Relaxed structures from a DFT study of trisilylamine adsorbed on fluorinated monoclinic HfO2(001), with 7.6 bridging F per nm²

They can include metastable forms and reference structures, such as a clean host or a free molecule. Learned potentials proposed many of the starting structures, and made any amorphous part.

A slab (F16H9Hf32NO56Si3), relaxed in r2SCAN+rVV10 with the first 28 atoms held:
117
Lattice="10.179 0 0 0 10.3684 0 0 0 31" pbc="T T F"
F 4.031 1.17 5
F 9.121 1.17 5
F 4.032 6.354 5
F 9.121 6.354 5
O 4.256 3.743 5.235
O 9.346 3.743 5.235
O 4.256 8.927 5.235
O 9.346 8.927 5.235
F 1.398 0.967 5.609
F 6.487 0.967 5.609
F 1.398 6.151 5.609
F 6.488 6.151 5.609
Hf 3.034 4.912 6.149
Hf 8.123 4.912 6.149
Hf 3.034 10.096 6.149
Hf 8.123 10.096 6.149
Hf 0.001 2.387 6.374
Hf 5.09 2.387 6.374
Hf 0.001 7.572 6.374
Hf 5.09 7.572 6.374
O 1.676 3.53 6.748
O 6.765 3.53 6.748
O 1.676 8.714 6.748
O 6.765 8.714 6.748
O 3.606 1.24 7.465
O 8.695 1.24 7.466
O 3.606 6.424 7.466
O 8.695 6.424 7.465
O 4.038 3.889 7.769
O 9.127 3.889 7.768
O 4.035 9.075 7.775
O 9.13 9.073 7.767
O 0.854 1.599 8.264
O 5.937 1.603 8.271
O 0.85 6.786 8.263
O 5.941 6.785 8.269
Hf 2.463 2.773 8.665
Hf 7.55 2.773 8.662
Hf 2.455 7.963 8.67
Hf 7.551 7.96 8.663
Hf 4.705 0.227 9.118
Hf 9.809 0.222 9.116
Hf 4.706 5.41 9.113
Hf 9.794 5.411 9.11
O 1.272 4.22 9.442
O 6.365 9.413 9.437
O 6.357 4.216 9.451
O 1.282 9.409 9.461
O 3.136 1.323 10.065
O 8.233 1.325 10.053
O 3.139 6.512 10.052
O 8.225 6.509 10.056
O 3.617 3.835 10.341
O 8.7 3.849 10.341
O 8.713 9.027 10.335
O 3.62 9.037 10.363
O 0.399 6.138 10.942
O 0.396 0.947 10.961
O 5.475 0.936 10.972
O 5.468 6.117 10.967
Hf 7.13 4.934 11.289
Hf 2.057 4.951 11.272
Hf 2.069 10.145 11.321
Hf 7.144 10.124 11.278
Hf 9.371 2.397 11.724
Hf 4.3 7.598 11.74
Hf 9.386 7.581 11.723
Hf 4.285 2.389 11.751
O 5.917 3.537 12.131
O 0.81 3.576 12.107
O 0.842 8.732 12.116
O 5.952 8.704 12.085
O 7.785 1.276 12.634
O 2.711 6.484 12.633
O 7.804 6.458 12.636
O 2.709 1.308 12.668
O 8.242 3.926 12.93
O 3.155 3.957 12.904
O 8.268 9.111 12.909
O 3.182 9.155 12.976
O 10.138 1.675 13.629
O 10.15 6.835 13.649
O 5.027 1.687 13.725
O 5.059 6.867 13.669
Hf 1.648 2.791 13.974
Hf 6.749 2.766 14.033
Hf 1.669 7.937 13.992
Hf 6.779 7.941 13.996
Hf 8.826 0.256 14.234
Hf 3.719 5.455 14.246
Hf 8.807 5.439 14.256
Hf 3.715 0.281 14.415
F 5.449 9.442 14.644
F 5.414 4.295 14.724
F 0.295 9.405 14.74
F 0.298 4.232 14.769
O 2.32 1.405 15.182
O 7.627 1.425 15.17
O 2.468 6.576 15.176
O 7.589 6.603 15.183
F 2.788 3.947 15.367
F 7.837 3.98 15.406
F 2.691 9.099 15.416
F 7.846 9.168 15.383
H 5.546 2.544 16.453
H 5.122 8.164 16.719
N 4.173 0.339 16.909
H 1.429 0.29 17.256
H 6.76 0.626 17.431
Si 5.512 1.405 17.401
H 2.635 2.467 17.551
Si 4.41 9.083 17.631
Si 2.658 0.996 17.655
H 3.094 8.528 18.006
H 5.215 1.954 18.748
H 5.231 9.26 18.855
H 2.861 0.681 19.102

A slab (F16H9Hf32NO56Si3), relaxed in r2SCAN+rVV10 with the first 28 atoms held:
117
Lattice="10.179 0 0 0 10.3684 0 0 0 31" pbc="T T F"
F 4.031 1.17 5
F 9.121 1.17 5
F 4.032 6.354 5
F 9.121 6.354 5
O 4.256 3.743 5.235
O 9.346 3.743 5.235
O 4.256 8.927 5.235
O 9.346 8.927 5.235
F 1.398 0.967 5.609
F 6.487 0.967 5.609
F 1.398 6.151 5.609
F 6.488 6.151 5.609
Hf 3.034 4.912 6.149
Hf 8.123 4.912 6.149
Hf 3.034 10.096 6.149
Hf 8.123 10.096 6.149
Hf 0.001 2.387 6.374
Hf 5.09 2.387 6.374
Hf 0.001 7.572 6.374
Hf 5.09 7.572 6.374
O 1.676 3.53 6.748
O 6.765 3.53 6.748
O 1.676 8.714 6.748
O 6.765 8.714 6.748
O 3.606 1.24 7.465
O 8.695 1.24 7.466
O 3.606 6.424 7.466
O 8.695 6.424 7.465
O 4.038 3.889 7.773
O 9.126 3.889 7.773
O 4.038 9.073 7.768
O 9.126 9.073 7.769
O 0.851 1.6 8.263
O 5.943 1.597 8.262
O 0.851 6.785 8.266
O 5.943 6.78 8.265
Hf 2.458 2.776 8.666
Hf 7.548 2.776 8.667
Hf 2.462 7.957 8.664
Hf 7.55 7.958 8.665
Hf 4.707 0.227 9.111
Hf 9.795 0.227 9.111
Hf 4.711 5.409 9.117
Hf 9.801 5.409 9.116
O 1.279 4.227 9.446
O 1.27 9.403 9.444
O 6.362 4.218 9.457
O 6.355 9.398 9.453
O 3.14 1.325 10.052
O 8.227 1.327 10.056
O 3.141 6.508 10.057
O 8.229 6.51 10.061
O 3.615 9.026 10.341
O 8.701 9.031 10.343
O 3.622 3.847 10.353
O 8.709 3.848 10.352
O 0.394 0.95 10.945
O 5.485 0.954 10.949
O 0.393 6.128 10.962
O 5.486 6.134 10.963
Hf 2.059 4.947 11.296
Hf 7.149 4.948 11.301
Hf 2.051 10.131 11.276
Hf 7.136 10.126 11.288
Hf 4.306 2.406 11.736
Hf 9.385 2.399 11.732
Hf 4.287 7.58 11.738
Hf 9.371 7.578 11.734
O 0.852 3.529 12.095
O 5.93 3.555 12.126
O 0.812 8.751 12.111
O 5.9 8.752 12.134
O 2.723 1.286 12.632
O 7.801 1.286 12.639
O 2.708 6.473 12.643
O 7.789 6.473 12.655
O 8.263 3.946 12.947
O 3.153 9.126 12.915
O 8.241 9.118 12.924
O 3.176 3.947 12.951
O 10.168 1.631 13.642
O 5.082 1.649 13.655
O 5.039 6.854 13.684
O 10.13 6.862 13.654
Hf 1.677 2.748 13.988
Hf 6.768 2.779 14.02
Hf 1.643 7.977 13.992
Hf 6.744 7.958 14.022
Hf 3.729 0.263 14.25
Hf 8.801 0.264 14.254
Hf 3.703 5.464 14.314
Hf 8.806 5.469 14.31
F 0.276 4.164 14.67
F 5.365 4.189 14.752
F 0.281 9.417 14.771
F 5.372 9.409 14.785
O 2.511 1.424 15.181
O 7.591 1.433 15.188
O 2.396 6.611 15.162
O 7.526 6.607 15.197
F 2.664 3.989 15.409
F 7.826 3.992 15.425
F 2.741 9.168 15.379
F 7.828 9.172 15.394
H 10.013 5.905 16.395
H 4.266 5.627 16.626
H 0.59 3.838 17.44
H 0.9 8.354 17.441
Si 0.451 5.295 17.634
Si 3.523 5.274 17.898
H 3.296 8.287 17.941
H 3.428 3.804 17.986
N 1.972 6.018 18.008
Si 1.961 7.747 18.283
H 9.654 5.61 18.704
H 4.391 5.824 18.965
H 1.66 8.044 19.706

A slab (F16H9Hf32NO56Si3), relaxed in r2SCAN+rVV10 with the first 28 atoms held:
117
Lattice="10.179 0 0 0 10.3684 0 0 0 31" pbc="T T F"
F 4.031 1.17 5
F 9.121 1.17 5
F 4.032 6.354 5
F 9.121 6.354 5
O 4.256 3.743 5.235
O 9.346 3.743 5.235
O 4.256 8.927 5.235
O 9.346 8.927 5.235
F 1.398 0.967 5.609
F 6.487 0.967 5.609
F 1.398 6.151 5.609
F 6.488 6.151 5.609
Hf 3.034 4.912 6.149
Hf 8.123 4.912 6.149
Hf 3.034 10.096 6.149
Hf 8.123 10.096 6.149
Hf 0.001 2.387 6.374
Hf 5.09 2.387 6.374
Hf 0.001 7.572 6.374
Hf 5.09 7.572 6.374
O 1.676 3.53 6.748
O 6.765 3.53 6.748
O 1.676 8.714 6.748
O 6.765 8.714 6.748
O 3.606 1.24 7.465
O 8.695 1.24 7.466
O 3.606 6.424 7.466
O 8.695 6.424 7.465
O 4.039 3.889 7.77
O 9.126 3.889 7.772
O 4.038 9.073 7.77
O 9.125 9.072 7.771
O 0.853 1.596 8.262
O 5.942 1.598 8.263
O 0.851 6.783 8.265
O 5.942 6.782 8.264
Hf 2.46 2.775 8.663
Hf 7.547 2.777 8.667
Hf 2.461 7.956 8.664
Hf 7.548 7.959 8.668
Hf 4.709 0.226 9.113
Hf 9.796 0.226 9.111
Hf 4.711 5.409 9.116
Hf 9.796 5.412 9.114
O 1.273 4.225 9.442
O 6.362 4.22 9.457
O 1.267 9.396 9.451
O 6.361 9.401 9.455
O 3.141 1.325 10.053
O 8.229 1.326 10.056
O 3.141 6.51 10.057
O 8.228 6.511 10.058
O 3.619 3.847 10.341
O 3.616 9.031 10.345
O 8.706 3.85 10.35
O 8.706 9.03 10.352
O 0.394 0.946 10.946
O 5.489 0.954 10.952
O 0.392 6.133 10.96
O 5.486 6.136 10.958
Hf 2.05 4.941 11.284
Hf 7.15 4.953 11.3
Hf 2.047 10.123 11.285
Hf 7.145 10.133 11.295
Hf 4.298 2.401 11.728
Hf 9.383 2.396 11.731
Hf 4.291 7.584 11.735
Hf 9.382 7.585 11.743
O 0.843 3.533 12.094
O 5.917 3.564 12.124
O 0.825 8.743 12.135
O 5.91 8.752 12.128
O 2.718 1.276 12.633
O 7.799 1.297 12.644
O 2.704 6.464 12.642
O 7.802 6.487 12.648
O 3.166 3.931 12.923
O 8.254 3.953 12.945
O 3.159 9.113 12.929
O 8.251 9.137 12.94
O 10.161 1.634 13.63
O 5.059 1.666 13.653
O 5.047 6.855 13.659
O 10.143 6.852 13.678
Hf 1.675 2.746 13.99
Hf 6.752 2.776 14.008
Hf 1.664 7.955 14.025
Hf 6.748 7.963 14.015
Hf 3.725 0.258 14.256
Hf 8.807 0.273 14.288
Hf 3.712 5.449 14.257
Hf 8.803 5.466 14.312
F 0.297 4.167 14.675
F 5.383 4.231 14.77
F 0.29 9.398 14.778
F 5.383 9.415 14.779
O 2.5 1.415 15.181
O 7.51 1.395 15.173
O 2.48 6.598 15.19
O 7.479 6.576 15.179
F 7.866 3.944 15.427
F 2.73 3.977 15.388
F 7.851 9.145 15.411
F 2.748 9.165 15.398
H 9.986 1.547 16.323
H 9.759 5.822 16.291
Si 9.715 2.177 17.658
Si 9.641 5.223 17.674
H 8.257 2.305 17.839
N 0.3 3.728 17.816
H 2.677 2.579 17.863
H 2.599 5.022 17.973
H 8.202 5.079 17.96
Si 1.958 3.756 18.395
H 0.107 6.243 18.531
H 0.13 1.261 18.662
H 1.963 3.692 19.88

A slab (F16H9Hf32NO56Si3), relaxed in r2SCAN+rVV10 with the first 28 atoms held:
117
Lattice="10.179 0 0 0 10.3684 0 0 0 31" pbc="T T F"
F 4.031 1.17 5
F 9.121 1.17 5
F 4.032 6.354 5
F 9.121 6.354 5
O 4.256 3.743 5.235
O 9.346 3.743 5.235
O 4.256 8.927 5.235
O 9.346 8.927 5.235
F 1.398 0.967 5.609
F 6.487 0.967 5.609
F 1.398 6.151 5.609
F 6.488 6.151 5.609
Hf 3.034 4.912 6.149
Hf 8.123 4.912 6.149
Hf 3.034 10.096 6.149
Hf 8.123 10.096 6.149
Hf 0.001 2.387 6.374
Hf 5.09 2.387 6.374
Hf 0.001 7.572 6.374
Hf 5.09 7.572 6.374
O 1.676 3.53 6.748
O 6.765 3.53 6.748
O 1.676 8.714 6.748
O 6.765 8.714 6.748
O 3.606 1.24 7.465
O 8.695 1.24 7.466
O 3.606 6.424 7.466
O 8.695 6.424 7.465
O 4.04 3.889 7.764
O 9.128 3.888 7.76
O 4.047 9.075 7.766
O 9.126 9.079 7.774
O 0.832 1.627 8.293
O 5.944 1.598 8.266
O 0.841 6.806 8.288
O 5.938 6.787 8.262
Hf 2.466 2.771 8.659
Hf 7.556 2.769 8.662
Hf 2.464 7.968 8.666
Hf 7.543 7.966 8.664
Hf 4.724 0.219 9.122
Hf 9.797 0.221 9.124
Hf 4.697 5.412 9.105
Hf 9.801 5.398 9.106
O 1.288 4.233 9.425
O 6.356 4.218 9.432
O 1.309 9.464 9.398
O 6.38 9.417 9.464
O 8.227 6.512 10.043
O 3.139 1.322 10.067
O 8.222 1.323 10.085
O 3.13 6.507 10.058
O 3.614 3.84 10.336
O 8.705 3.826 10.315
O 3.639 9.026 10.33
O 8.714 9.036 10.349
O 5.489 6.14 10.927
O 0.353 0.872 11.026
O 5.486 0.946 10.973
O 0.336 6.037 10.99
Hf 7.154 4.968 11.235
Hf 2.039 4.923 11.284
Hf 2.062 10.106 11.287
Hf 7.169 10.144 11.333
Hf 4.243 2.377 11.725
Hf 9.374 2.388 11.75
Hf 4.301 7.582 11.721
Hf 9.403 7.599 11.714
O 0.976 8.538 11.923
O 0.854 3.481 12.084
O 5.879 3.588 12.106
O 5.957 8.714 12.098
O 2.731 6.436 12.635
O 7.804 6.482 12.616
O 2.68 1.264 12.659
O 7.759 1.323 12.728
O 8.236 3.979 12.843
O 3.147 3.912 12.93
O 3.202 9.112 12.917
O 8.313 9.148 12.963
O 5.035 1.679 13.626
O 5.084 6.811 13.624
O 10.022 1.81 13.75
O 10.128 6.915 13.661
Hf 6.724 2.812 13.857
Hf 1.72 7.893 13.96
Hf 6.78 7.922 13.966
Hf 1.644 2.766 14.06
Hf 3.744 5.417 14.249
Hf 8.816 5.462 14.21
F 0.522 9.611 14.161
Hf 3.715 0.259 14.288
Hf 8.916 0.255 14.47
F 0.402 4.421 14.62
F 5.383 9.347 14.693
F 5.434 4.225 14.762
O 2.471 1.405 15.193
O 7.556 6.54 15.164
O 2.539 6.582 15.176
O 7.228 1.331 15.293
F 7.946 3.832 15.274
F 2.796 3.955 15.408
F 2.724 9.143 15.382
F 7.774 9.095 15.397
H 0.47 2.794 16.239
H 0.21 8.131 16.168
H 4.936 0.846 16.302
N 9.718 0.322 16.411
Si 6.361 1.144 16.694
Si 10.144 1.779 17.205
Si 10.109 9.199 17.187
H 6.304 2.44 17.401
H 6.86 0.044 17.532
H 8.965 2.431 17.843
H 8.998 8.667 18.017
H 1.141 9.329 18.032
H 1.011 1.578 18.237

A slab (F16H9Hf32NO56Si3), relaxed in r2SCAN+rVV10 with the first 28 atoms held:
117
Lattice="10.179 0 0 0 10.3684 0 0 0 31" pbc="T T F"
F 4.031 1.17 5
F 9.121 1.17 5
F 4.032 6.354 5
F 9.121 6.354 5
O 4.256 3.743 5.235
O 9.346 3.743 5.235
O 4.256 8.927 5.235
O 9.346 8.927 5.235
F 1.398 0.967 5.609
F 6.487 0.967 5.609
F 1.398 6.151 5.609
F 6.488 6.151 5.609
Hf 3.034 4.912 6.149
Hf 8.123 4.912 6.149
Hf 3.034 10.096 6.149
Hf 8.123 10.096 6.149
Hf 0.001 2.387 6.374
Hf 5.09 2.387 6.374
Hf 0.001 7.572 6.374
Hf 5.09 7.572 6.374
O 1.676 3.53 6.748
O 6.765 3.53 6.748
O 1.676 8.714 6.748
O 6.765 8.714 6.748
O 3.606 1.24 7.465
O 8.695 1.24 7.466
O 3.606 6.424 7.466
O 8.695 6.424 7.465
O 4.039 3.888 7.76
O 9.129 3.889 7.764
O 4.036 9.079 7.774
O 9.136 9.075 7.765
O 0.854 1.597 8.266
O 5.921 1.627 8.293
O 0.848 6.787 8.262
O 5.931 6.806 8.288
Hf 2.467 2.769 8.662
Hf 7.555 2.771 8.66
Hf 2.454 7.966 8.665
Hf 7.554 7.968 8.666
Hf 4.708 0.221 9.124
Hf 9.813 0.219 9.122
Hf 4.712 5.398 9.106
Hf 9.787 5.412 9.105
O 1.267 4.218 9.432
O 6.377 4.232 9.425
O 6.399 9.463 9.398
O 1.29 9.417 9.464
O 3.137 6.512 10.043
O 3.133 1.323 10.085
O 8.228 1.322 10.068
O 8.219 6.507 10.058
O 3.615 3.825 10.315
O 8.703 3.839 10.336
O 3.624 9.035 10.349
O 8.728 9.026 10.33
O 0.399 6.14 10.927
O 0.396 0.945 10.973
O 5.443 0.871 11.026
O 5.426 6.037 10.99
Hf 2.064 4.968 11.235
Hf 7.128 4.922 11.284
Hf 2.079 10.144 11.333
Hf 7.152 10.106 11.287
Hf 9.332 2.377 11.725
Hf 4.313 7.599 11.714
Hf 9.39 7.581 11.721
Hf 4.285 2.387 11.75
O 6.065 8.538 11.923
O 5.943 3.48 12.085
O 0.789 3.588 12.106
O 0.867 8.714 12.098
O 7.82 6.436 12.636
O 2.714 6.482 12.616
O 2.669 1.322 12.728
O 7.768 1.264 12.66
O 3.147 3.978 12.843
O 8.236 3.911 12.93
O 8.291 9.112 12.916
O 3.223 9.147 12.964
O 10.125 1.678 13.625
O 10.173 6.811 13.624
O 5.038 6.915 13.661
O 4.932 1.81 13.751
Hf 1.634 2.812 13.856
Hf 1.69 7.921 13.967
Hf 6.809 7.892 13.96
Hf 6.733 2.765 14.06
Hf 8.833 5.417 14.249
Hf 3.726 5.461 14.21
F 5.611 9.609 14.162
Hf 8.804 0.259 14.289
Hf 3.826 0.254 14.471
F 5.492 4.421 14.619
F 0.293 9.347 14.693
F 0.345 4.224 14.762
O 7.558 1.403 15.193
O 2.467 6.539 15.163
O 7.629 6.581 15.176
O 2.139 1.33 15.293
F 2.856 3.831 15.274
F 7.885 3.953 15.408
F 2.683 9.095 15.397
F 7.814 9.141 15.382
H 5.554 2.792 16.235
H 5.297 8.126 16.17
H 10.025 0.853 16.3
N 4.629 0.319 16.412
Si 1.271 1.145 16.693
Si 5.061 1.775 17.205
Si 5.017 9.195 17.188
H 1.217 2.441 17.4
H 1.765 0.043 17.531
H 3.887 2.425 17.855
H 3.904 8.665 18.016
H 6.227 9.323 18.035
H 6.116 1.575 18.227
